Relaxed structures from a DFT study of these cases:
- an O vacancy with added H near the interface of amorphous Al2O3 on bixbyite In2O3(001)
- an O vacancy near the interface of amorphous Al2O3 on bixbyite In2O3(001)

They can include metastable forms and reference structures, such as a clean host or a free molecule. Learned potentials proposed many of the starting structures, and made any amorphous part.

A periodic cell (Al44HIn48O137, charge +3), relaxed in r2SCAN:
230
Lattice="10.1571 0 0 0 10.1571 0 0 0 26.5713" pbc="T T T"
O 6.519 4.054 0.109
O 1.988 4.55 0.292
O 3.89 9.481 0.342
In 2.69 7.784 0.94
In 7.893 2.711 1.1
In 0.094 4.98 1.071
In 7.611 7.77 1.128
In 0.225 9.848 1.053
In 5.305 0.584 1.233
In 2.716 2.798 1.226
In 5.355 5.443 1.242
O 9.326 1.256 2.087
O 1.204 6.45 2.144
O 6.317 9.11 2.126
O 4.213 4.048 2.223
O 4.011 6.805 2.329
O 1.725 9.18 2.407
O 3.672 1.347 2.537
O 8.753 4.147 2.473
O 6.797 6.355 2.514
O 9.079 8.675 2.461
O 6.516 1.756 2.613
O 1.387 3.636 2.685
In 7.832 0.136 3.297
In 2.659 5.259 3.293
In 0.482 7.778 3.629
In 5.516 7.773 3.641
In 4.923 2.686 3.735
In 9.979 2.685 3.658
In 2.661 0.167 3.964
In 7.794 5.237 4.029
O 1.341 1.707 4.834
O 6.439 3.693 4.814
O 9.111 6.824 4.795
O 4.005 8.736 4.761
O 6.794 9.212 4.845
O 8.739 1.276 4.866
O 3.652 4.152 4.898
O 1.732 6.363 4.893
O 6.321 6.455 5.227
O 1.249 9.119 5.209
O 4.091 1.347 5.269
O 9.202 4.042 5.254
In 0.145 0.502 6.193
In 2.679 2.711 6.182
In 7.771 2.709 6.189
In 5.217 4.911 6.192
In 0.153 5.602 6.184
In 2.666 7.796 6.191
In 7.758 7.793 6.164
In 5.219 9.974 6.162
O 6.313 1.376 7.166
O 1.255 4.066 7.185
O 4.096 6.446 7.177
O 9.188 9.13 7.187
O 8.733 6.372 7.549
O 1.7 1.297 7.603
O 9.095 1.738 7.638
O 6.78 4.129 7.551
O 6.409 8.758 7.597
O 3.634 9.21 7.574
O 4.006 3.656 7.659
O 1.352 6.855 7.695
In 7.719 0.185 8.327
In 2.684 5.232 8.358
In 0.474 2.736 8.707
In 5.556 2.713 8.728
In 4.887 7.787 8.686
In 9.927 7.782 8.73
In 7.745 5.26 9.048
In 2.675 0.194 9.098
O 6.41 6.843 9.848
O 6.792 1.289 9.934
O 9.098 3.68 9.862
O 3.677 6.319 9.917
O 8.632 9.204 9.895
O 4.003 1.752 9.957
O 1.701 4.161 9.964
O 1.277 8.801 10.052
O 6.335 4.076 10.297
O 9.17 6.461 10.339
O 4.048 9.14 10.342
O 1.22 1.398 10.38
In 2.698 7.687 11.135
In 10.064 10.114 11.112
In 7.735 2.753 11.25
In 0.119 4.904 11.245
In 5.208 0.529 11.264
In 2.658 2.763 11.309
In 5.25 5.614 11.263
In 7.722 7.788 11.283
O 4.113 4.091 12.232
O 6.306 9.153 12.227
O 1.249 6.519 12.281
O 9.135 1.395 12.407
O 6.361 1.836 12.624
O 8.702 4.173 12.615
O 6.734 6.414 12.638
O 9.256 8.794 12.627
O 1.335 3.757 12.747
O 3.966 6.938 12.681
O 3.501 1.338 12.827
In 7.609 0.173 13.429
In 2.707 5.352 13.451
In 4.894 2.81 13.828
H 0.153 9.755 13.842
In 9.948 2.85 13.881
In 0.27 7.421 13.899
In 5.45 7.779 13.951
In 7.733 5.288 14.146
In 2.593 0.384 14.417
O 0.708 9.435 14.587
O 3.721 4.272 14.875
O 8.738 6.959 14.895
O 6.907 9.018 14.901
O 4.043 9.117 14.966
O 6.633 3.612 15.088
O 1.852 6.654 15.104
O 8.568 1.212 15.182
O 5.674 1.287 15.198
O 0.987 1.635 15.177
O 9.271 4.208 15.313
O 5.983 6.161 15.314
Al 7.127 2.038 15.794
Al 7.95 8.132 15.955
Al 4.74 0.128 16.126
Al 9.954 0.411 16.084
O 3.261 1.161 16.327
Al 6.052 4.769 16.349
O 1.536 3.917 16.439
Al 3.165 4.612 16.492
Al 1.834 2.129 16.819
Al 10.081 4.704 16.771
Al 1.707 6.997 16.839
O 9.251 9.061 16.773
O 4.708 3.931 17.177
O 0.072 6.418 17.24
O 7.511 4.844 17.421
O 7.147 7.62 17.398
O 7.242 2.036 17.539
O 0.556 1.101 17.569
O 2.935 5.97 17.605
O 5.584 9.85 17.564
O 1.498 8.442 17.856
O 9.73 3.852 18.347
Al 9.871 8.144 18.325
Al 7.646 6.301 18.43
O 2.45 2.826 18.454
Al 7.972 3.374 18.489
Al 5.863 8.251 18.593
Al 6.484 0.778 18.73
Al 4.198 3.13 18.672
O 4.131 7.942 18.893
Al 0.739 0.71 19.323
Al 2.603 8.704 19.263
O 4.974 1.706 19.375
Al 1.08 3.604 19.403
O 6.209 6.548 19.356
Al 3.376 6.192 19.459
O 8.938 6.967 19.457
O 6.803 9.385 19.611
O 9.733 9.524 19.55
O 2.442 0.242 19.705
O 6.865 3.878 19.721
O 4.279 4.532 19.702
O 7.716 1.456 19.973
O 0.331 2.196 20.212
O 1.856 4.935 20.204
O 2.087 7.34 20.231
Al 5.969 5.319 20.619
Al 8.237 9.827 20.663
Al 3.965 0.973 20.808
Al 6.541 2.557 20.96
O 4.316 6.304 21.185
Al 8.607 6.798 21.278
O 3.136 2.464 21.504
Al 3.759 4.206 21.481
Al 9.344 2.279 21.645
Al 1.674 6.186 21.628
O 5.585 1.221 21.742
O 7.349 5.677 21.709
O 5.496 3.95 21.822
O 7.919 8.38 21.797
O 3.751 9.513 21.761
O 9.204 0.532 21.99
O 10.08 6.125 22.013
O 7.82 2.957 22.103
Al 4.021 7.739 22.21
O 0.205 3.418 22.534
O 2.532 4.684 22.659
Al 1.876 2.87 22.847
O 2.417 7.371 22.831
O 1.506 0.989 22.932
Al 6.979 4.234 23.115
Al 2.945 0.008 23.205
Al 0.028 0.073 23.403
Al 9.988 4.979 23.429
Al 6.973 8.303 23.358
Al 5.758 1.186 23.5
O 5.248 7.758 23.488
O 0.133 8.571 23.944
O 6.935 10.031 23.98
O 4.123 0.939 24.111
O 6.2 2.739 24.162
O 8.461 4.675 24.179
O 6.154 5.412 24.156
O 7.981 7.375 24.436
Al 1.777 7.711 24.532
O 1.713 3.17 24.618
O 0.897 5.889 24.564
O 2.515 9.359 24.651
O 9.517 1.077 24.761
Al 4.863 6.372 24.892
Al 2.369 4.902 25.187
O 4.148 4.601 25.316
Al 7.51 5.798 25.278
Al 7.956 0.372 25.376
O 3.161 6.818 25.429
Al 9.473 7.783 25.399
Al 0.499 2.268 25.569
Al 5.302 3.277 25.581
Al 3.246 0.485 25.751
O 6.046 6.752 26.287
O 0.904 8.084 26.32
O 8.639 9.166 26.303
O 4.245 2.019 26.428
O 1.613 1.18 26.523
O 6.962 1.194 26.507
O 8.816 6.353 26.547
O 9.621 3.241 26.553

A periodic cell (Al44HIn48O137, charge +2, net moment 1 μB), relaxed in r2SCAN:
230
Lattice="10.1571 0 0 0 10.1571 0 0 0 26.5713" pbc="T T T"
O 6.516 4.058 0.098
O 1.98 4.543 0.271
O 3.892 9.48 0.336
In 2.689 7.781 0.93
In 0.224 9.842 1.043
In 7.892 2.712 1.093
In 0.095 4.983 1.058
In 7.609 7.771 1.124
In 5.304 0.587 1.229
In 2.717 2.803 1.216
In 5.354 5.447 1.24
O 9.33 1.257 2.073
O 1.209 6.452 2.131
O 6.321 9.115 2.122
O 4.214 4.05 2.215
O 4.014 6.81 2.325
O 1.732 9.184 2.395
O 3.678 1.355 2.529
O 8.756 4.151 2.461
O 6.799 6.357 2.507
O 9.083 8.675 2.452
O 6.52 1.761 2.608
O 1.392 3.646 2.673
In 7.84 0.141 3.293
In 2.665 5.265 3.29
In 9.988 2.691 3.647
In 0.495 7.785 3.622
In 5.526 7.78 3.64
In 4.932 2.694 3.733
In 2.677 0.175 3.957
In 7.808 5.247 4.023
O 8.756 1.286 4.847
O 1.363 1.726 4.816
O 6.452 3.707 4.803
O 9.123 6.833 4.781
O 4.021 8.75 4.752
O 6.807 9.218 4.841
O 3.668 4.164 4.893
O 1.748 6.38 4.876
O 9.22 4.056 5.237
O 6.334 6.465 5.218
O 1.27 9.134 5.192
O 4.107 1.359 5.263
In 0.18 0.524 6.179
In 2.696 2.729 6.187
In 7.79 2.723 6.176
In 5.231 4.926 6.191
In 0.17 5.616 6.182
In 2.685 7.812 6.187
In 7.772 7.799 6.165
In 5.239 9.988 6.17
O 6.345 1.389 7.153
O 1.278 4.085 7.178
O 4.116 6.462 7.174
O 9.222 9.139 7.15
O 6.808 4.154 7.533
O 8.752 6.393 7.537
O 1.734 1.318 7.59
O 9.137 1.763 7.597
O 6.434 8.775 7.603
O 3.661 9.225 7.562
O 4.023 3.682 7.665
O 1.364 6.869 7.656
In 7.798 0.189 8.294
In 2.696 5.276 8.372
In 0.491 2.753 8.71
In 5.591 2.752 8.713
In 4.9 7.792 8.701
In 9.964 7.812 8.728
In 7.775 5.275 9.049
In 2.7 0.205 9.096
O 6.923 1.362 9.848
O 6.433 6.843 9.84
O 9.122 3.703 9.862
O 1.708 4.2 9.944
O 3.664 6.379 9.944
O 8.696 9.238 9.899
O 4.078 1.744 9.988
O 1.327 8.816 9.98
O 6.355 4.088 10.293
O 9.21 6.469 10.307
O 4.108 9.168 10.333
O 1.265 1.417 10.361
In 5.473 0.464 11.056
In 2.704 7.768 11.235
In 0.013 10.085 11.197
In 2.669 2.814 11.254
In 7.77 2.784 11.28
In 0.135 4.934 11.274
In 5.256 5.621 11.272
In 7.781 7.766 11.28
O 4.132 4.042 12.223
O 6.371 9.129 12.198
O 1.234 6.533 12.326
H 3.498 0.546 12.432
O 9.134 1.411 12.377
O 6.326 1.782 12.572
O 8.727 4.173 12.63
O 6.773 6.393 12.625
O 9.239 8.772 12.62
O 1.343 3.743 12.719
O 4.007 6.883 12.69
O 3.259 1.328 12.956
In 7.712 0.111 13.428
In 2.685 5.34 13.451
In 4.931 2.802 13.835
In 9.977 2.81 13.891
In 0.307 7.571 13.948
In 5.476 7.748 13.954
In 7.784 5.302 14.165
In 2.396 0.106 14.554
O 3.706 4.224 14.848
O 8.761 6.975 14.928
O 6.909 9 14.894
O 4.082 9.066 14.972
O 6.656 3.578 15.077
O 1.882 6.534 15.141
O 0.725 9.224 15.113
O 8.557 1.154 15.192
O 5.65 1.29 15.201
O 0.958 1.605 15.183
O 9.279 4.183 15.321
O 5.976 6.105 15.269
Al 7.133 1.997 15.79
Al 7.919 8.116 15.988
Al 4.717 0.122 16.112
Al 9.945 0.29 16.102
O 3.219 1.087 16.341
Al 6.035 4.732 16.32
Al 3.128 4.664 16.44
O 1.535 3.894 16.457
Al 1.808 2.092 16.8
Al 10.096 4.704 16.765
Al 1.673 7.029 16.831
O 9.078 9.072 16.95
O 4.666 3.944 17.153
O 0.056 6.415 17.252
O 7.475 4.829 17.415
O 7.016 7.55 17.359
O 7.228 2.03 17.542
O 0.533 1.07 17.581
O 2.902 5.983 17.619
O 5.562 9.853 17.562
O 1.457 8.433 17.914
O 9.718 3.855 18.347
Al 7.589 6.289 18.42
Al 9.835 8.144 18.365
O 2.425 2.784 18.469
Al 7.961 3.382 18.467
Al 4.166 3.123 18.641
Al 5.828 8.247 18.584
Al 6.479 0.765 18.72
O 4.106 7.942 18.92
Al 0.726 0.698 19.323
Al 2.572 8.691 19.293
O 4.97 1.718 19.38
Al 1.066 3.581 19.394
Al 3.366 6.185 19.447
O 6.181 6.546 19.388
O 8.883 6.956 19.454
O 6.796 9.366 19.599
O 9.741 9.506 19.621
O 2.431 0.232 19.732
O 6.87 3.87 19.724
O 4.267 4.521 19.685
O 7.697 1.431 19.99
O 0.308 2.183 20.218
O 1.853 4.891 20.237
O 2.075 7.312 20.252
Al 5.947 5.293 20.616
Al 8.218 9.817 20.668
Al 3.939 0.967 20.796
Al 6.511 2.539 20.945
O 4.284 6.27 21.198
Al 8.571 6.781 21.271
O 3.113 2.454 21.509
Al 3.719 4.206 21.461
Al 9.309 2.266 21.634
Al 1.655 6.167 21.634
O 5.559 1.204 21.741
O 7.321 5.659 21.723
O 5.463 3.931 21.814
O 7.892 8.365 21.802
O 3.737 9.493 21.767
O 9.167 0.527 22.014
O 10.053 6.112 22.007
O 7.787 2.944 22.1
Al 3.998 7.72 22.204
O 0.177 3.398 22.542
O 2.513 4.67 22.685
Al 1.853 2.852 22.84
O 2.398 7.355 22.84
O 1.49 0.971 22.932
Al 6.955 4.226 23.101
Al 2.932 10.151 23.203
Al 0.01 0.065 23.401
Al 9.963 4.965 23.422
Al 6.952 8.291 23.358
Al 5.74 1.177 23.493
O 5.227 7.741 23.487
O 0.117 8.562 23.944
O 6.913 10.018 23.986
O 4.109 0.927 24.112
O 6.184 2.727 24.16
O 8.439 4.662 24.177
O 6.134 5.396 24.159
O 7.961 7.363 24.436
Al 1.761 7.704 24.534
O 1.704 3.146 24.614
O 0.873 5.875 24.561
O 2.5 9.352 24.655
O 9.509 1.062 24.771
Al 4.846 6.366 24.887
Al 2.352 4.882 25.158
O 4.132 4.596 25.312
Al 7.492 5.782 25.277
Al 7.942 0.363 25.372
O 3.147 6.815 25.43
Al 9.457 7.771 25.391
Al 0.49 2.256 25.568
Al 5.294 3.281 25.572
Al 3.241 0.48 25.746
O 6.032 6.751 26.281
O 0.889 8.075 26.317
O 8.625 9.155 26.297
O 4.242 2.019 26.423
O 1.61 1.174 26.524
O 6.96 1.192 26.507
O 9.616 3.24 26.544
O 8.803 6.344 26.543

A periodic cell (Al44HIn48O137, net moment 1 μB), relaxed in r2SCAN:
230
Lattice="10.1571 0 0 0 10.1571 0 0 0 26.5713" pbc="T T T"
O 6.503 4.043 0.104
O 1.965 4.519 0.258
O 3.885 9.471 0.335
In 2.679 7.772 0.949
In 7.88 2.699 1.112
In 0.092 4.962 1.082
In 7.61 7.76 1.14
In 0.215 9.837 1.063
In 5.292 0.575 1.246
In 2.71 2.794 1.232
In 5.356 5.438 1.258
O 9.317 1.25 2.083
O 1.203 6.446 2.133
O 6.314 9.102 2.124
O 4.206 4.037 2.219
O 4.011 6.798 2.325
O 1.725 9.175 2.4
O 3.664 1.343 2.535
O 8.741 4.143 2.471
O 6.799 6.347 2.516
O 9.079 8.667 2.457
O 6.507 1.75 2.612
O 1.371 3.644 2.67
In 7.829 0.131 3.319
In 2.659 5.256 3.314
In 0.483 7.771 3.647
In 9.978 2.684 3.677
In 5.517 7.771 3.664
In 4.92 2.685 3.759
In 2.66 0.166 3.984
In 7.795 5.235 4.053
O 1.348 1.716 4.83
O 6.443 3.692 4.819
O 9.107 6.823 4.797
O 4 8.737 4.755
O 6.789 9.205 4.848
O 8.743 1.279 4.864
O 3.657 4.151 4.9
O 1.731 6.368 4.883
O 6.319 6.452 5.229
O 1.247 9.123 5.204
O 4.093 1.348 5.271
O 9.211 4.043 5.252
In 0.152 0.507 6.219
In 2.683 2.719 6.219
In 7.776 2.711 6.219
In 5.218 4.916 6.23
In 0.158 5.601 6.215
In 2.671 7.795 6.212
In 7.755 7.792 6.199
In 5.221 9.978 6.197
O 6.325 1.379 7.174
O 1.266 4.069 7.205
O 4.1 6.456 7.201
O 9.186 9.132 7.185
O 1.709 1.299 7.595
O 9.107 1.743 7.643
O 6.794 4.138 7.554
O 8.735 6.374 7.555
O 6.407 8.762 7.615
O 3.636 9.221 7.559
O 4.016 3.678 7.672
O 1.345 6.847 7.667
In 7.734 0.185 8.374
In 2.685 5.259 8.425
In 0.489 2.733 8.749
In 4.87 7.806 8.742
In 5.564 2.718 8.761
In 9.948 7.795 8.753
In 2.683 0.192 9.109
In 7.765 5.26 9.078
O 6.418 6.841 9.848
O 6.793 1.295 9.944
O 4.015 1.751 9.943
O 9.114 3.688 9.876
O 8.679 9.219 9.923
O 1.712 4.158 9.99
O 3.63 6.398 9.976
O 1.301 8.79 9.982
O 6.358 4.08 10.303
O 9.198 6.462 10.345
O 4.082 9.164 10.337
O 1.246 1.388 10.375
In 0.01 10.066 11.202
In 5.211 0.543 11.314
In 2.682 2.724 11.336
In 7.765 2.741 11.271
In 0.139 4.915 11.295
In 5.249 5.62 11.271
In 2.696 7.82 11.292
In 7.737 7.793 11.288
O 4.146 4.057 12.191
O 6.317 9.146 12.236
O 9.165 1.394 12.378
O 1.238 6.517 12.399
O 6.415 1.822 12.647
O 8.739 4.146 12.64
O 6.787 6.391 12.629
O 9.214 8.789 12.637
H 1.96 9.239 12.648
O 1.351 3.72 12.745
O 4.017 6.895 12.698
O 3.583 1.315 12.843
In 7.685 0.143 13.431
In 2.744 5.295 13.399
In 4.905 2.733 13.855
In 9.986 2.78 13.898
In 0.318 7.637 13.907
In 5.503 7.761 13.943
In 7.804 5.286 14.156
In 2.534 0.111 14.277
O 3.761 4.203 14.822
O 8.837 6.943 14.932
O 6.976 8.973 14.886
O 4.127 9.05 14.983
O 1.05 1.522 15.082
O 6.683 3.573 15.099
O 8.646 1.143 15.199
O 5.763 1.24 15.216
O 0.966 9.106 15.195
O 9.299 4.161 15.343
O 6.03 6.134 15.277
O 2.146 6.313 15.307
Al 7.215 2 15.789
Al 10.083 0.231 16.042
Al 7.97 8.093 15.975
Al 4.746 0.124 16.096
O 3.301 1.137 16.266
Al 6.021 4.735 16.292
Al 3.067 4.857 16.31
O 1.569 3.877 16.448
Al 1.887 2.091 16.722
Al -0.001 4.724 16.744
Al 1.728 7.098 16.845
O 9.151 9.056 16.906
O 4.628 4.045 17.132
O 0.106 6.448 17.232
O 7.464 4.856 17.411
O 7.058 7.591 17.374
O 0.606 1.068 17.519
O 7.276 2.042 17.553
O 5.559 9.867 17.581
O 2.886 6.012 17.71
O 1.481 8.461 17.97
O 9.741 3.9 18.34
Al 9.858 8.147 18.349
Al 7.981 3.432 18.436
Al 7.594 6.306 18.415
O 2.436 2.759 18.474
Al 4.159 3.169 18.583
Al 5.844 8.273 18.584
Al 6.495 0.789 18.713
O 4.132 7.969 18.971
Al 0.757 0.711 19.262
Al 2.592 8.697 19.342
O 4.995 1.773 19.375
Al 1.091 3.581 19.368
O 6.197 6.564 19.397
O 8.902 6.958 19.449
Al 3.385 6.192 19.459
O 6.815 9.385 19.598
O 9.752 9.528 19.594
O 2.45 0.247 19.745
O 6.911 3.883 19.728
O 4.288 4.526 19.689
O 7.712 1.43 20.019
O 0.308 2.18 20.18
O 1.873 4.867 20.268
O 2.093 7.309 20.29
Al 5.954 5.291 20.608
Al 8.238 9.823 20.656
Al 3.94 0.989 20.776
Al 6.505 2.544 20.929
O 4.296 6.264 21.212
Al 8.577 6.778 21.261
Al 3.712 4.205 21.449
O 3.112 2.454 21.517
Al 9.29 2.26 21.584
Al 1.663 6.154 21.648
O 5.551 1.206 21.734
O 7.324 5.662 21.726
O 5.465 3.929 21.808
O 7.904 8.365 21.795
O 3.737 9.491 21.764
O 9.179 0.525 22.008
O 10.056 6.106 22.006
O 7.778 2.935 22.105
Al 3.998 7.718 22.205
O 0.166 3.389 22.51
O 2.518 4.664 22.701
Al 1.841 2.847 22.828
O 1.493 0.967 22.935
O 2.404 7.347 22.855
Al 6.949 4.22 23.098
Al 2.937 10.152 23.199
Al 6.957 8.288 23.348
Al 0.01 0.069 23.4
Al 9.958 4.949 23.413
Al 5.742 1.177 23.484
O 5.232 7.742 23.485
O 0.115 8.564 23.943
O 6.916 10.017 23.977
O 4.115 0.92 24.113
O 6.177 2.724 24.161
O 8.436 4.657 24.174
O 6.133 5.393 24.156
O 7.962 7.36 24.429
Al 1.762 7.702 24.542
O 1.676 3.142 24.601
O 0.866 5.866 24.552
O 2.504 9.349 24.65
O 9.502 1.06 24.77
Al 4.841 6.351 24.891
Al 2.344 4.87 25.148
O 4.124 4.58 25.297
Al 7.49 5.783 25.274
Al 7.937 0.357 25.375
O 3.145 6.803 25.431
Al 9.455 7.767 25.393
Al 0.481 2.251 25.575
Al 5.285 3.268 25.578
Al 3.237 0.475 25.749
O 6.028 6.735 26.279
O 0.889 8.066 26.309
O 8.621 9.149 26.297
O 4.232 2.009 26.424
O 1.604 1.167 26.519
O 6.948 1.184 26.506
O 9.6 3.23 26.549
O 8.8 6.34 26.539

A periodic cell (Al44HIn48O137, charge +3), relaxed in r2SCAN:
230
Lattice="10.1571 0 0 0 10.1571 0 0 0 26.5713" pbc="T T T"
O 6.514 4.047 0.114
O 1.988 4.551 0.277
O 3.888 9.48 0.344
In 2.696 7.775 0.924
In 0.095 4.985 1.042
In 0.231 9.839 1.041
In 7.894 2.708 1.086
In 7.604 7.768 1.119
In 5.308 0.58 1.222
In 2.716 2.799 1.209
In 5.35 5.443 1.232
O 9.332 1.25 2.08
O 1.211 6.443 2.135
O 6.311 9.104 2.13
O 4.212 4.049 2.219
O 4.011 6.813 2.346
O 1.732 9.175 2.417
O 3.676 1.341 2.541
O 8.762 4.144 2.461
O 6.792 6.353 2.513
O 9.082 8.67 2.458
O 6.52 1.751 2.608
O 1.398 3.628 2.679
In 7.837 0.135 3.28
In 2.659 5.254 3.284
In 9.986 2.68 3.637
In 0.496 7.776 3.612
In 5.514 7.771 3.647
In 4.924 2.675 3.718
In 2.67 0.165 3.966
In 7.803 5.233 4.007
O 1.349 1.708 4.829
O 6.451 3.679 4.796
O 9.128 6.816 4.772
O 4.02 8.735 4.839
O 6.799 9.215 4.833
O 8.745 1.275 4.857
O 3.655 4.13 4.888
O 1.741 6.363 4.888
O 9.211 4.041 5.24
O 6.333 6.449 5.228
O 1.268 9.121 5.224
O 4.097 1.336 5.286
In 7.792 7.799 6.124
In 0.153 0.515 6.183
In 2.682 2.71 6.183
In 7.788 2.71 6.177
In 5.231 4.875 6.154
In 0.161 5.594 6.17
In 2.647 7.798 6.21
In 5.248 9.985 6.174
O 4.078 6.4 7.105
O 6.335 1.377 7.17
O 1.259 4.062 7.187
O 9.199 9.137 7.161
O 6.79 4.134 7.538
O 8.737 6.374 7.527
O 1.712 1.296 7.6
O 9.115 1.752 7.628
O 6.444 8.755 7.563
O 4.011 3.662 7.664
O 1.355 6.846 7.683
O 3.695 9.159 7.801
In 7.754 0.197 8.322
In 2.678 5.231 8.361
In 4.995 7.622 8.539
In 0.482 2.749 8.719
In 5.571 2.729 8.725
In 9.918 7.788 8.714
In 7.773 5.252 9.044
In 2.623 0.219 9.144
O 6.423 6.839 9.842
O 6.843 1.339 9.911
O 9.118 3.696 9.863
O 3.7 6.439 9.876
O 8.641 9.214 9.877
O 4.042 1.72 9.957
O 1.727 4.191 9.98
O 1.253 8.781 9.999
O 6.336 4.098 10.29
O 9.18 6.459 10.313
O 1.224 1.407 10.387
O 3.572 9.483 11.103
In 10.064 10.107 11.146
In 2.571 7.595 11.168
In 5.346 0.64 11.286
In 2.663 2.773 11.343
In 7.757 2.796 11.278
In 0.112 4.921 11.285
In 5.245 5.619 11.299
In 7.75 7.784 11.291
H 3.205 10.087 11.791
O 4.114 4.077 12.236
O 6.336 9.186 12.159
O 1.179 6.542 12.35
O 9.131 1.427 12.36
O 8.702 4.196 12.626
O 6.737 6.432 12.631
O 9.229 8.781 12.593
O 6.387 1.878 12.655
O 1.319 3.771 12.741
O 3.951 6.888 12.662
O 3.437 1.349 12.873
In 7.703 0.138 13.434
In 2.664 5.351 13.5
In 4.877 2.798 13.88
In 9.942 2.839 13.906
In 0.293 7.611 13.99
In 5.428 7.776 13.954
In 7.758 5.319 14.168
In 2.515 0.322 14.467
O 3.716 4.27 14.884
O 8.748 6.99 14.907
O 6.908 9.007 14.865
O 0.801 9.399 14.858
O 4.071 9.118 14.956
O 6.647 3.612 15.087
O 1.87 6.62 15.122
O 8.591 1.206 15.159
O 5.69 1.292 15.207
O 1.002 1.7 15.171
O 9.274 4.224 15.322
O 5.973 6.148 15.286
Al 7.156 2.033 15.787
Al 10.02 0.329 16.023
Al 7.928 8.143 15.968
Al 4.735 0.143 16.12
O 3.268 1.174 16.326
Al 6.05 4.765 16.337
O 1.541 3.945 16.463
Al 3.161 4.646 16.499
Al 1.829 2.139 16.805
Al 10.092 4.729 16.773
Al 1.71 7.031 16.84
O 9.18 9.075 16.831
O 4.703 3.948 17.175
O 0.077 6.442 17.243
O 7.5 4.854 17.417
O 7.078 7.599 17.374
O 0.57 1.082 17.544
O 7.254 2.044 17.537
O 2.94 6 17.62
O 5.58 9.863 17.561
O 1.489 8.454 17.885
Al 9.859 8.159 18.325
O 9.732 3.875 18.351
Al 7.619 6.312 18.424
O 2.448 2.824 18.46
Al 7.976 3.394 18.475
Al 5.85 8.265 18.59
Al 6.496 0.784 18.72
Al 4.194 3.134 18.663
O 4.127 7.962 18.918
Al 0.739 0.713 19.294
Al 2.59 8.709 19.283
O 4.984 1.721 19.38
Al 1.081 3.603 19.401
O 6.195 6.557 19.372
O 8.914 6.976 19.448
Al 3.399 6.211 19.459
O 6.812 9.386 19.6
O 9.742 9.527 19.569
O 2.443 0.251 19.718
O 6.874 3.88 19.721
O 4.283 4.538 19.696
O 7.716 1.452 19.984
O 0.324 2.193 20.201
O 1.87 4.908 20.244
O 2.089 7.33 20.24
Al 5.965 5.309 20.616
Al 8.239 9.829 20.658
Al 3.954 0.977 20.799
Al 6.529 2.551 20.95
O 4.307 6.295 21.195
Al 8.594 6.796 21.266
O 3.128 2.465 21.507
Al 3.737 4.216 21.472
Al 9.328 2.276 21.624
Al 1.669 6.184 21.627
O 5.573 1.217 21.741
O 7.34 5.676 21.716
O 5.482 3.946 21.819
O 7.913 8.378 21.796
O 3.747 9.508 21.765
O 9.194 0.533 21.997
O 10.072 6.126 22.007
O 7.807 2.954 22.101
Al 4.015 7.737 22.207
O 0.196 3.41 22.531
O 2.534 4.68 22.696
Al 1.869 2.862 22.842
O 2.413 7.366 22.835
O 1.503 0.983 22.938
Al 6.97 4.232 23.103
Al 2.943 0.005 23.204
Al 6.968 8.3 23.349
Al 0.022 0.071 23.396
Al 9.979 4.974 23.416
Al 5.753 1.184 23.493
O 5.242 7.75 23.49
O 0.131 8.57 23.947
O 6.926 10.025 23.98
O 4.122 0.933 24.117
O 6.197 2.733 24.164
O 8.456 4.671 24.175
O 6.147 5.402 24.162
O 7.974 7.374 24.435
Al 1.773 7.709 24.525
O 1.71 3.155 24.618
O 0.883 5.887 24.565
O 2.512 9.355 24.653
O 9.515 1.064 24.767
Al 4.859 6.374 24.885
Al 2.363 4.888 25.159
O 4.145 4.603 25.327
Al 7.509 5.796 25.265
Al 7.952 0.362 25.369
O 3.158 6.821 25.431
Al 9.47 7.778 25.391
Al 0.495 2.256 25.562
Al 5.3 3.28 25.574
Al 3.246 0.479 25.745
O 6.042 6.755 26.288
O 0.897 8.084 26.328
O 8.633 9.157 26.303
O 4.247 2.016 26.43
O 1.614 1.175 26.527
O 6.967 1.182 26.511
O 9.623 3.235 26.548
O 8.811 6.348 26.544
